Relaxed structures from a DFT study of gaseous MoF3Cl; name: chlorotrifluoromolybdenum

They can include metastable forms and fragments. An ion may have rearranged or come apart. Learned potentials proposed many of the starting structures.

The neutral form of MoF3Cl (1 Cl, 3 F and 1 Mo atoms, triplet), relaxed in ωB97X-D3(BJ):
5
pbc="F F F"
Mo -0.101 -0.115 0.06
F -0.283 -1.334 -1.311
F -1.658 0.788 0.453
F 0.756 -0.789 1.545
Cl 1.286 1.45 -0.747

The cation of MoF3Cl (1 Cl, 3 F and 1 Mo atoms, charge +1, doublet), relaxed in ωB97X-D3(BJ):
5
pbc="F F F"
Mo -0.12 -0.072 -0.006
F -0.141 -1.334 -1.247
F -1.537 0.844 0.531
F 0.541 -0.838 1.458
Cl 1.258 1.4 -0.735

The anion of MoF3Cl (1 Cl, 3 F and 1 Mo atoms, charge -1, quartet), relaxed in ωB97X-D3(BJ):
5
pbc="F F F"
Mo -0.021 -0.062 0.059
F 0.935 -1.384 -0.966
F -0.981 1.245 1.1
F -0.474 -1.414 1.358
Cl 0.542 1.616 -1.551
